Relaxed crystal structures

CuAuGe (P63/mmc), relaxed in r2SCAN:
{"group": "P6_3/mmc", "cell": {"a": 4.506, "c": 5.842}, "sites": [["Cu", "2b", 0, 0, 0.25], ["Au", "2c", "1/3", "2/3", 0.25], ["Ge", "2d", "1/3", "2/3", 0.75]]}

CuAuGe (P4/nmm), relaxed in r2SCAN:
{"group": "P4/nmm", "origin": 1, "cell": {"a": 3.929, "c": 6.204}, "sites": [["Cu", "2a", 0, 0, 0], ["Au", "2c", 0, 0.5, 0.296], ["Ge", "2c", 0, 0.5, 0.7139]]}

CuAuGe (Pnma), relaxed in r2SCAN:
{"group": "Pnma", "cell": {"a": 6.41, "b": 4.432, "c": 6.958}, "sites": [["Au", "4c", -0.1107, 0.25, 0.7212], ["Cu", "4c", 0.0847, 0.25, 0.0591], ["Ge", "4c", 0.6828, 0.25, 0.0511]]}

CuAgGe (Pnma), relaxed in r2SCAN:
{"group": "Pnma", "cell": {"a": 6.564, "b": 4.123, "c": 7.033}, "sites": [["Ag", "4c", 0.0089, 0.25, 0.6489], ["Cu", "4c", 0.1337, 0.25, 0.0257], ["Ge", "4c", 0.7854, 0.25, 0.1564]]}

CuAuGe (Pmm2), relaxed in r2SCAN:
{"group": "Pmm2", "cell": {"a": 4.012, "b": 3.95, "c": 19.794}, "sites": [["Ge", "1a", 0, 0, 0], ["Ge", "1c", 0.5, 0, 0.0736], ["Ge", "1d", 0.5, 0.5, 0.1468], ["Ge", "1b", 0, 0.5, 0.2186], ["Ge", "1a", 0, 0, 0.2916], ["Ge", "1c", 0.5, 0, 0.3656], ["Cu", "1a", 0, 0, 0.4415], ["Cu", "1d", 0.5, 0.5, 0.4384], ["Au", "1c", 0.5, 0, 0.5339], ["Au", "1b", 0, 0.5, 0.5339], ["Cu", "1a", 0, 0, 0.6261], ["Cu", "1d", 0.5, 0.5, 0.626], ["Au", "1c", 0.5, 0, 0.7178], ["Au", "1b", 0, 0.5, 0.7185], ["Cu", "1a", 0, 0, 0.8111], ["Cu", "1d", 0.5, 0.5, 0.8097], ["Au", "1c", 0.5, 0, 0.8945], ["Au", "1b", 0, 0.5, 0.9178]]}

CuAuGe (I-4m2), relaxed in r2SCAN:
{"group": "I-4m2", "cell": {"a": 3.945, "c": 33.695}, "sites": [["Ge", "2a", 0, 0, 0], ["Ge", "4f", 0, 0.5, 0.043], ["Ge", "4e", 0.5, 0.5, 0.0866], ["Au", "4f", 0.5, 0, 0.135], ["Au", "4f", 0, 0.5, 0.1493], ["Cu", "4e", 0, 0, 0.1997], ["Cu", "4e", 0.5, 0.5, 0.199], ["Cu", "2c", 0, 0.5, 0.25], ["Au", "2d", 0, 0.5, 0.75]]}

CuAuGe (I-4m2), relaxed in r2SCAN:
{"group": "I-4m2", "cell": {"a": 4.004, "c": 162.283}, "sites": [["Ge", "2a", 0, 0, 0], ["Ge", "4f", 0, 0.5, 0.0088], ["Ge", "4e", 0.5, 0.5, 0.0175], ["Ge", "4f", 0.5, 0, 0.0263], ["Ge", "4e", 0, 0, 0.035], ["Ge", "4f", 0, 0.5, 0.0438], ["Ge", "4e", 0.5, 0.5, 0.0525], ["Ge", "4f", 0.5, 0, 0.0613], ["Ge", "4e", 0, 0, 0.07], ["Ge", "4f", 0, 0.5, 0.0788], ["Ge", "4e", 0.5, 0.5, 0.0876], ["Ge", "4f", 0.5, 0, 0.0964], ["Ge", "4e", 0, 0, 0.1053], ["Au", "4f", 0, 0.5, 0.1152], ["Au", "4f", 0.5, 0, 0.118], ["Cu", "4e", 0, 0, 0.1281], ["Cu", "4e", 0.5, 0.5, 0.1283], ["Au", "4f", 0, 0.5, 0.1393], ["Au", "4f", 0.5, 0, 0.1393], ["Cu", "4e", 0, 0, 0.1505], ["Cu", "4e", 0.5, 0.5, 0.1505], ["Au", "4f", 0, 0.5, 0.1616], ["Au", "4f", 0.5, 0, 0.1617], ["Cu", "4e", 0, 0, 0.1728], ["Cu", "4e", 0.5, 0.5, 0.1728], ["Au", "4f", 0, 0.5, 0.1839], ["Au", "4f", 0.5, 0, 0.184], ["Cu", "4e", 0, 0, 0.1951], ["Cu", "4e", 0.5, 0.5, 0.1951], ["Au", "4f", 0, 0.5, 0.2062], ["Au", "4f", 0.5, 0, 0.2063], ["Cu", "4e", 0, 0, 0.2174], ["Cu", "4e", 0.5, 0.5, 0.2174], ["Au", "4f", 0, 0.5, 0.2286], ["Au", "4f", 0.5, 0, 0.2285], ["Cu", "4e", 0, 0, 0.2397], ["Cu", "4e", 0.5, 0.5, 0.2397], ["Cu", "2c", 0, 0.5, 0.25], ["Au", "2d", 0, 0.5, 0.75]]}

CuAuGe (Cmcm), relaxed in r2SCAN:
{"group": "Cmcm", "cell": {"a": 3.937, "b": 12.128, "c": 3.921}, "sites": [["Au", "4c", 0, 0.0946, 0.25], ["Ge", "4c", 0, 0.3949, 0.25], ["Cu", "4c", 0, 0.7477, 0.25]]}

CuAuGe (F-43m), relaxed in r2SCAN:
{"group": "F-43m", "cell": {"a": 5.972}, "sites": [["Ge", "4a", 0, 0, 0], ["Cu", "4b", 0.5, 0.5, 0.5], ["Au", "4c", 0.25, 0.25, 0.25]]}

CuAuGe (Pnma), relaxed in r2SCAN:
{"group": "Pnma", "cell": {"a": 8.132, "b": 3.754, "c": 6.26}, "sites": [["Cu", "4c", 0.104, 0.25, 0.0068], ["Au", "4c", 0.404, 0.25, 0.8361], ["Ge", "4c", 0.3487, 0.25, 0.2459]]}
